Relaxed surfaces of SrRh2Al3 (P6/mmm)

Miller indices refer to the conventional cell with roughly a = 5.6 Å, c = 4.1 Å. A slab's termination, or an adsorbate's site, needn't be the most stable one. Unless it was free, the lattice is the bulk crystal's, which may come from another functional.

A (20-21) slab (24 Al, 16 Rh and 8 Sr atoms), relaxed in r2SCAN with the first 22 atoms held:
48
Lattice="9.7215 0 0 -3.2992 10.8355 0 0 0 23.7342" pbc="T T F"
Rh 6.422 4.915 10.478
Rh 4.773 10.333 10.478
Al -0.044 1.467 10.825
Al -0.869 4.175 10.825
Al 3.992 4.175 10.825
Al -1.694 6.884 10.825
Al -2.519 9.593 10.825
Al 2.342 9.593 10.825
Rh 1.561 3.435 11.173
Rh -0.088 8.853 11.173
Sr 6.422 1.955 11.867
Sr 4.773 7.373 11.867
Rh 1.561 0.475 12.562
Rh -0.088 5.893 12.562
Al 3.167 2.444 12.909
Al 2.342 5.153 12.909
Al 7.203 5.153 12.909
Al 1.517 7.862 12.909
Al 0.693 10.571 12.909
Al 5.553 10.571 12.909
Rh 4.773 4.413 13.256
Rh 3.123 9.831 13.256
Sr 6.167 10.751 7.582
Al 5.678 3.245 8.712
Rh 3.221 3.927 8.658
Al 4.836 5.878 8.729
Rh 1.486 9.338 8.672
Al 6.408 0.45 8.755
Al 0.714 3.085 8.778
Al -1.014 8.648 8.774
Al 3.895 8.601 8.764
Rh 8.01 2.365 9.255
Rh 6.297 7.905 9.268
Sr 1.412 6.336 9.402
Sr 3.181 0.976 9.551
Sr -1.707 8.352 14.183
Sr 0.062 2.993 14.332
Rh 4.898 1.424 14.466
Rh 3.185 6.963 14.479
Al 2.487 0.681 14.96
Al 7.3 0.728 14.97
Al 6.359 3.451 15.005
Al 5.517 6.084 15.022
Al 0.76 6.244 14.956
Al 4.787 8.879 14.979
Rh 7.974 5.402 15.076
Rh 6.41 10.826 15.062
Sr 1.729 9.414 16.152

A (20-21) slab with H added as an adsorbate (24 Al, 1 H, 16 Rh and 8 Sr atoms), relaxed in r2SCAN with the first 27 atoms held:
49
Lattice="9.7215 0 0 -3.2992 10.8355 0 0 0 23.7342" pbc="T T F"
Sr 6.167 10.751 6.332
Rh 3.22 3.927 7.408
Rh 1.486 9.338 7.422
Al 6.408 0.45 7.505
Al 0.714 3.085 7.528
Al 5.678 3.245 7.462
Al 4.836 5.878 7.479
Al -1.014 8.648 7.524
Al 3.895 8.601 7.514
Rh 8.01 2.366 8.005
Rh 6.297 7.905 8.018
Sr 1.412 6.336 8.152
Sr 3.18 0.976 8.301
Rh 6.422 4.915 9.228
Rh 4.773 10.333 9.228
Al -0.044 1.467 9.575
Al -0.869 4.175 9.575
Al 3.992 4.175 9.575
Al -1.694 6.884 9.575
Al -2.519 9.593 9.575
Al 2.342 9.593 9.575
Rh 1.561 3.435 9.923
Rh -0.088 8.853 9.923
Sr 6.422 1.955 10.617
Sr 4.773 7.373 10.617
Rh 1.561 0.475 11.312
Rh -0.088 5.893 11.312
Al 7.107 5.116 11.574
Al 1.477 7.813 11.58
Al 0.623 10.545 11.626
Al 5.452 10.554 11.585
Al 3.126 2.405 11.661
Al 2.287 5.167 11.67
Rh 4.631 4.352 11.957
Rh 2.961 9.772 11.993
Sr -1.749 8.315 12.969
Sr 0.013 3.006 13.09
Rh 4.818 1.367 13.221
Rh 3.15 6.949 13.193
Al 2.412 0.67 13.715
Al 7.228 0.691 13.688
Al 6.235 3.382 13.737
Al 5.413 6.028 13.749
Al 0.682 6.303 13.732
Al 4.719 8.855 13.7
Rh 6.331 10.802 13.733
Rh 7.799 5.293 13.764
H -0.002 7.69 14.582
Sr 1.669 9.36 14.912

A (20-21) slab with H added as an adsorbate (24 Al, 1 H, 16 Rh and 8 Sr atoms), relaxed in r2SCAN with the first 27 atoms held:
49
Lattice="9.7215 0 0 -3.2992 10.8355 0 0 0 23.7342" pbc="T T F"
Sr 6.167 10.751 6.332
Rh 3.22 3.927 7.408
Rh 1.486 9.338 7.422
Al 6.408 0.45 7.505
Al 0.714 3.085 7.528
Al 5.678 3.245 7.462
Al 4.836 5.878 7.479
Al -1.014 8.648 7.524
Al 3.895 8.601 7.514
Rh 8.01 2.366 8.005
Rh 6.297 7.905 8.018
Sr 1.412 6.336 8.152
Sr 3.18 0.976 8.301
Rh 6.422 4.915 9.228
Rh 4.773 10.333 9.228
Al -0.044 1.467 9.575
Al -0.869 4.175 9.575
Al 3.992 4.175 9.575
Al -1.694 6.884 9.575
Al -2.519 9.593 9.575
Al 2.342 9.593 9.575
Rh 1.561 3.435 9.923
Rh -0.088 8.853 9.923
Sr 6.422 1.955 10.617
Sr 4.773 7.373 10.617
Rh 1.561 0.475 11.312
Rh -0.088 5.893 11.312
Al 7.104 5.117 11.584
Al 1.454 7.825 11.622
Al 5.457 10.541 11.604
Al 0.624 10.552 11.643
Al 3.136 2.396 11.683
Al 2.278 5.162 11.665
Rh 4.61 4.37 11.956
Rh 2.968 9.759 11.978
Sr -1.75 8.333 12.924
Sr 0 2.982 13.076
Rh 4.846 1.362 13.245
Rh 3.122 6.946 13.227
Al 2.425 0.664 13.727
Al 7.242 0.678 13.695
Al 6.239 3.425 13.738
Rh 7.89 5.36 13.749
Al 5.452 6.062 13.72
Al 0.698 6.227 13.717
Al 4.734 8.856 13.681
Rh 6.369 10.812 13.777
H -1.946 10.258 14.698
Sr 1.703 9.385 14.914

A (20-21) slab with H added as an adsorbate (24 Al, 1 H, 16 Rh and 8 Sr atoms), relaxed in r2SCAN with the first 27 atoms held:
49
Lattice="9.7215 0 0 -3.2992 10.8355 0 0 0 23.7342" pbc="T T F"
Sr 6.167 10.751 6.332
Rh 3.22 3.927 7.408
Rh 1.486 9.338 7.422
Al 6.408 0.45 7.505
Al 0.714 3.085 7.528
Al 5.678 3.245 7.462
Al 4.836 5.878 7.479
Al -1.014 8.648 7.524
Al 3.895 8.601 7.514
Rh 8.01 2.366 8.005
Rh 6.297 7.905 8.018
Sr 1.412 6.336 8.152
Sr 3.18 0.976 8.301
Rh 6.422 4.915 9.228
Rh 4.773 10.333 9.228
Al -0.044 1.467 9.575
Al -0.869 4.175 9.575
Al 3.992 4.175 9.575
Al -1.694 6.884 9.575
Al -2.519 9.593 9.575
Al 2.342 9.593 9.575
Rh 1.561 3.435 9.923
Rh -0.088 8.853 9.923
Sr 6.422 1.955 10.617
Sr 4.773 7.373 10.617
Rh 1.561 0.475 11.312
Rh -0.088 5.893 11.312
Al 7.118 5.114 11.564
Al 1.457 7.828 11.612
Al 5.462 10.547 11.586
Al 0.635 10.559 11.626
Al 3.137 2.406 11.671
Al 2.29 5.16 11.667
Rh 4.642 4.37 12.017
Rh 2.974 9.773 11.99
Sr -1.744 8.359 12.936
Sr 0.036 2.966 13.084
Rh 4.859 1.387 13.225
Rh 3.105 6.954 13.226
Al 5.449 6.126 13.644
Al 2.452 0.658 13.723
Al 7.252 0.689 13.687
Al 6.304 3.39 13.699
Al 0.672 6.216 13.733
Al 4.73 8.87 13.688
Rh 6.362 10.811 13.734
Rh 7.919 5.328 13.758
Sr 1.691 9.392 14.916
H 7.298 4.408 15.015

A (20-21) slab with S added as an adsorbate (24 Al, 16 Rh, 1 S and 8 Sr atoms), relaxed in r2SCAN with the first 27 atoms held:
49
Lattice="9.7215 0 0 -3.2992 10.8355 0 0 0 23.7342" pbc="T T F"
Sr 6.167 10.751 6.332
Rh 3.22 3.927 7.408
Rh 1.486 9.338 7.422
Al 6.408 0.45 7.505
Al 0.714 3.085 7.528
Al 5.678 3.245 7.462
Al 4.836 5.878 7.479
Al -1.014 8.648 7.524
Al 3.895 8.601 7.514
Rh 8.01 2.366 8.005
Rh 6.297 7.905 8.018
Sr 1.412 6.336 8.152
Sr 3.18 0.976 8.301
Rh 6.422 4.915 9.228
Rh 4.773 10.333 9.228
Al -0.044 1.467 9.575
Al -0.869 4.175 9.575
Al 3.992 4.175 9.575
Al -1.694 6.884 9.575
Al -2.519 9.593 9.575
Al 2.342 9.593 9.575
Rh 1.561 3.435 9.923
Rh -0.088 8.853 9.923
Sr 6.422 1.955 10.617
Sr 4.773 7.373 10.617
Rh 1.561 0.475 11.312
Rh -0.088 5.893 11.312
Al 3.119 2.404 11.649
Al 7.124 5.116 11.636
Al 1.485 7.816 11.559
Al 0.628 10.556 11.635
Al 5.443 10.559 11.589
Al 2.288 5.169 11.653
Rh 4.618 4.345 11.939
Rh 2.956 9.783 11.987
Sr -1.769 8.339 12.931
Sr -0.021 2.985 13.031
Rh 3.201 6.976 13.148
Rh 4.825 1.406 13.208
Al 2.426 0.701 13.706
Al 7.198 0.682 13.701
Al 6.283 3.435 13.706
Al 5.423 6.011 13.747
Al 0.833 6.251 13.673
Al 4.703 8.889 13.714
Rh 6.323 10.821 13.737
Rh 7.844 5.366 13.867
Sr 1.601 9.241 15.009
S -0.448 7.152 15.263

A (20-21) slab with S added as an adsorbate (24 Al, 16 Rh, 1 S and 8 Sr atoms), relaxed in r2SCAN with the first 27 atoms held:
49
Lattice="9.7215 0 0 -3.2992 10.8355 0 0 0 23.7342" pbc="T T F"
Sr 6.167 10.751 6.332
Rh 3.22 3.927 7.408
Rh 1.486 9.338 7.422
Al 6.408 0.45 7.505
Al 0.714 3.085 7.528
Al 5.678 3.245 7.462
Al 4.836 5.878 7.479
Al -1.014 8.648 7.524
Al 3.895 8.601 7.514
Rh 8.01 2.366 8.005
Rh 6.297 7.905 8.018
Sr 1.412 6.336 8.152
Sr 3.18 0.976 8.301
Rh 6.422 4.915 9.228
Rh 4.773 10.333 9.228
Al -0.044 1.467 9.575
Al -0.869 4.175 9.575
Al 3.992 4.175 9.575
Al -1.694 6.884 9.575
Al -2.519 9.593 9.575
Al 2.342 9.593 9.575
Rh 1.561 3.435 9.923
Rh -0.088 8.853 9.923
Sr 6.422 1.955 10.617
Sr 4.773 7.373 10.617
Rh 1.561 0.475 11.312
Rh -0.088 5.893 11.312
Al 2.268 5.146 11.646
Al 7.11 5.115 11.58
Al 1.454 7.839 11.631
Al 0.631 10.554 11.635
Al 5.482 10.557 11.638
Al 3.108 2.409 11.65
Rh 4.609 4.365 11.968
Rh 2.979 9.782 11.968
Sr -1.744 8.35 12.942
Sr 0.009 2.961 13.072
Rh 4.792 1.42 13.196
Rh 3.083 6.894 13.21
Al 7.173 0.73 13.64
Al 4.69 8.788 13.634
Al 2.456 0.664 13.747
Al 6.282 3.442 13.701
Rh 7.916 5.38 13.74
Al 5.461 6.06 13.706
Al 0.705 6.22 13.721
Rh 0.051 0.007 13.798
Sr 1.829 9.44 15.015
S 4.715 10.299 15.429

A (20-21) slab (24 Al, 16 Rh and 8 Sr atoms), relaxed in r2SCAN with the first 27 atoms held:
48
Lattice="9.7215 0 0 -3.2992 10.8355 0 0 0 23.7342" pbc="T T F"
Sr 6.167 10.751 6.332
Rh 3.22 3.927 7.408
Rh 1.486 9.338 7.422
Al 6.408 0.45 7.505
Al 0.714 3.085 7.528
Al 5.678 3.245 7.462
Al 4.836 5.878 7.479
Al -1.014 8.648 7.524
Al 3.895 8.601 7.514
Rh 8.01 2.366 8.005
Rh 6.297 7.905 8.018
Sr 1.412 6.336 8.152
Sr 3.18 0.976 8.301
Rh 6.422 4.915 9.228
Rh 4.773 10.333 9.228
Al -0.044 1.467 9.575
Al -0.869 4.175 9.575
Al 3.992 4.175 9.575
Al -1.694 6.884 9.575
Al -2.519 9.593 9.575
Al 2.342 9.593 9.575
Rh 1.561 3.435 9.923
Rh -0.088 8.853 9.923
Sr 6.422 1.955 10.617
Sr 4.773 7.373 10.617
Rh 1.561 0.475 11.312
Rh -0.088 5.893 11.312
Al 7.104 5.114 11.588
Al 1.455 7.833 11.624
Al 0.63 10.551 11.636
Al 5.454 10.553 11.583
Al 3.12 2.401 11.675
Al 2.277 5.165 11.669
Rh 4.608 4.359 11.965
Rh 2.971 9.775 11.99
Sr -1.76 8.33 12.931
Sr 0.009 2.973 13.084
Rh 4.842 1.394 13.217
Rh 3.13 6.953 13.226
Al 2.43 0.652 13.725
Al 7.237 0.693 13.69
Al 6.287 3.432 13.716
Rh 7.906 5.379 13.746
Al 5.449 6.051 13.734
Al 0.699 6.229 13.717
Al 4.723 8.864 13.696
Rh 6.342 10.8 13.731
Sr 1.68 9.388 14.913

A (20-21) slab (24 Al, 16 Rh and 8 Sr atoms), relaxed in HSE06+D4 with the first 27 atoms held:
48
Lattice="9.7215 0 0 -3.2992 10.8355 0 0 0 23.7342" pbc="T T F"
Sr 6.167 10.751 6.332
Rh 3.22 3.927 7.408
Rh 1.486 9.338 7.422
Al 6.408 0.45 7.505
Al 0.714 3.085 7.528
Al 5.678 3.245 7.462
Al 4.836 5.878 7.479
Al -1.014 8.648 7.524
Al 3.895 8.601 7.514
Rh 8.01 2.366 8.005
Rh 6.297 7.905 8.018
Sr 1.412 6.336 8.152
Sr 3.18 0.976 8.301
Rh 6.422 4.915 9.228
Rh 4.773 10.333 9.228
Al -0.044 1.467 9.575
Al -0.869 4.175 9.575
Al 3.992 4.175 9.575
Al -1.694 6.884 9.575
Al -2.519 9.593 9.575
Al 2.342 9.593 9.575
Rh 1.561 3.435 9.923
Rh -0.088 8.853 9.923
Sr 6.422 1.955 10.617
Sr 4.773 7.373 10.617
Rh 1.561 0.475 11.312
Rh -0.088 5.893 11.312
Al 3.111 2.386 11.63
Al 7.067 5.106 11.555
Al 2.26 5.176 11.619
Al 1.452 7.807 11.569
Al 5.417 10.539 11.555
Al 0.609 10.574 11.573
Rh 4.549 4.346 11.945
Rh 2.903 9.761 11.95
Sr -1.774 8.33 12.875
Sr -0.02 2.969 12.976
Rh 4.848 1.391 13.146
Rh 3.135 6.959 13.159
Al 7.214 0.673 13.631
Al 4.7 8.861 13.629
Al 2.424 0.643 13.667
Al 6.242 3.432 13.668
Rh 7.87 5.357 13.696
Al 5.422 6.038 13.677
Al 0.688 6.235 13.653
Rh 6.322 10.796 13.677
Sr 1.667 9.373 14.843

A (20-21) slab with H added as an adsorbate (24 Al, 1 H, 16 Rh and 8 Sr atoms), relaxed in HSE06+D4 with the first 27 atoms held:
49
Lattice="9.7215 0 0 -3.2992 10.8355 0 0 0 23.7342" pbc="T T F"
Sr 6.167 10.751 6.332
Rh 3.22 3.927 7.408
Rh 1.486 9.338 7.422
Al 6.408 0.45 7.505
Al 0.714 3.085 7.528
Al 5.678 3.245 7.462
Al 4.836 5.878 7.479
Al -1.014 8.648 7.524
Al 3.895 8.601 7.514
Rh 8.01 2.366 8.005
Rh 6.297 7.905 8.018
Sr 1.412 6.336 8.152
Sr 3.18 0.976 8.301
Rh 6.422 4.915 9.228
Rh 4.773 10.333 9.228
Al -0.044 1.467 9.575
Al -0.869 4.175 9.575
Al 3.992 4.175 9.575
Al -1.694 6.884 9.575
Al -2.519 9.593 9.575
Al 2.342 9.593 9.575
Rh 1.561 3.435 9.923
Rh -0.088 8.853 9.923
Sr 6.422 1.955 10.617
Sr 4.773 7.373 10.617
Rh 1.561 0.475 11.312
Rh -0.088 5.893 11.312
Al 1.472 7.787 11.528
Al 3.114 2.39 11.618
Al 7.066 5.107 11.552
Al 2.271 5.171 11.625
Al 5.411 10.544 11.556
Al 0.601 10.565 11.569
Rh 4.586 4.335 11.92
Rh 2.891 9.754 11.95
Sr -1.761 8.326 12.916
Sr -0.009 2.993 12.986
Rh 3.154 6.944 13.131
Rh 4.82 1.372 13.15
Al 7.203 0.672 13.627
Al 4.69 8.85 13.636
Al 2.41 0.66 13.664
Al 6.209 3.38 13.682
Rh 7.78 5.286 13.719
Al 5.394 6.015 13.695
Al 0.666 6.306 13.655
Rh 6.308 10.794 13.679
H 0 7.693 14.517
Sr 1.661 9.353 14.837

A (20-21) slab with S added as an adsorbate (24 Al, 16 Rh, 1 S and 8 Sr atoms), relaxed in HSE06+D4 with the first 27 atoms held:
49
Lattice="9.7215 0 0 -3.2992 10.8355 0 0 0 23.7342" pbc="T T F"
Sr 6.167 10.751 6.332
Rh 3.22 3.927 7.408
Rh 1.486 9.338 7.422
Al 6.408 0.45 7.505
Al 0.714 3.085 7.528
Al 5.678 3.245 7.462
Al 4.836 5.878 7.479
Al -1.014 8.648 7.524
Al 3.895 8.601 7.514
Rh 8.01 2.366 8.005
Rh 6.297 7.905 8.018
Sr 1.412 6.336 8.152
Sr 3.18 0.976 8.301
Rh 6.422 4.915 9.228
Rh 4.773 10.333 9.228
Al -0.044 1.467 9.575
Al -0.869 4.175 9.575
Al 3.992 4.175 9.575
Al -1.694 6.884 9.575
Al -2.519 9.593 9.575
Al 2.342 9.593 9.575
Rh 1.561 3.435 9.923
Rh -0.088 8.853 9.923
Sr 6.422 1.955 10.617
Sr 4.773 7.373 10.617
Rh 1.561 0.475 11.312
Rh -0.088 5.893 11.312
Al 7.074 5.108 11.548
Al 3.086 2.394 11.617
Al 2.248 5.154 11.602
Al 1.444 7.821 11.587
Al 5.459 10.536 11.609
Al 0.605 10.559 11.599
Rh 4.549 4.34 11.948
Rh 2.917 9.766 11.939
Sr -1.762 8.349 12.896
Sr -0.013 2.952 12.993
Rh 4.782 1.42 13.138
Rh 3.081 6.897 13.15
Al 7.141 0.716 13.573
Al 6.241 3.439 13.649
Al 4.669 8.771 13.571
Al 2.429 0.663 13.698
Rh 7.873 5.358 13.692
Al 5.425 6.04 13.652
Al 0.694 6.222 13.657
Rh 0.027 0.007 13.754
Sr 1.818 9.425 14.941
S 4.711 10.299 15.338

A (20-21) slab with S added as an adsorbate (24 Al, 16 Rh, 1 S and 8 Sr atoms), relaxed in HSE06+D4 with the first 27 atoms held:
49
Lattice="9.7215 0 0 -3.2992 10.8355 0 0 0 23.7342" pbc="T T F"
Sr 6.167 10.751 6.332
Rh 3.22 3.927 7.408
Rh 1.486 9.338 7.422
Al 6.408 0.45 7.505
Al 0.714 3.085 7.528
Al 5.678 3.245 7.462
Al 4.836 5.878 7.479
Al -1.014 8.648 7.524
Al 3.895 8.601 7.514
Rh 8.01 2.366 8.005
Rh 6.297 7.905 8.018
Sr 1.412 6.336 8.152
Sr 3.18 0.976 8.301
Rh 6.422 4.915 9.228
Rh 4.773 10.333 9.228
Al -0.044 1.467 9.575
Al -0.869 4.175 9.575
Al 3.992 4.175 9.575
Al -1.694 6.884 9.575
Al -2.519 9.593 9.575
Al 2.342 9.593 9.575
Rh 1.561 3.435 9.923
Rh -0.088 8.853 9.923
Sr 6.422 1.955 10.617
Sr 4.773 7.373 10.617
Rh 1.561 0.475 11.312
Rh -0.088 5.893 11.312
Al 1.475 7.791 11.513
Al 3.108 2.398 11.611
Al 7.086 5.099 11.608
Al 2.268 5.17 11.613
Al 5.402 10.539 11.561
Al 0.605 10.577 11.582
Rh 4.577 4.344 11.905
Rh 2.881 9.765 11.952
Sr -1.784 8.346 12.863
Sr -0.045 2.976 12.956
Rh 4.826 1.42 13.137
Rh 3.19 6.967 13.093
Al 7.168 0.653 13.642
Al 0.817 6.253 13.617
Al 4.676 8.875 13.65
Al 2.415 0.697 13.655
Al 6.247 3.434 13.663
Al 5.398 6.01 13.708
Rh 6.299 10.812 13.682
Rh 7.814 5.353 13.812
Sr 1.579 9.243 14.919
S -0.48 7.154 15.173
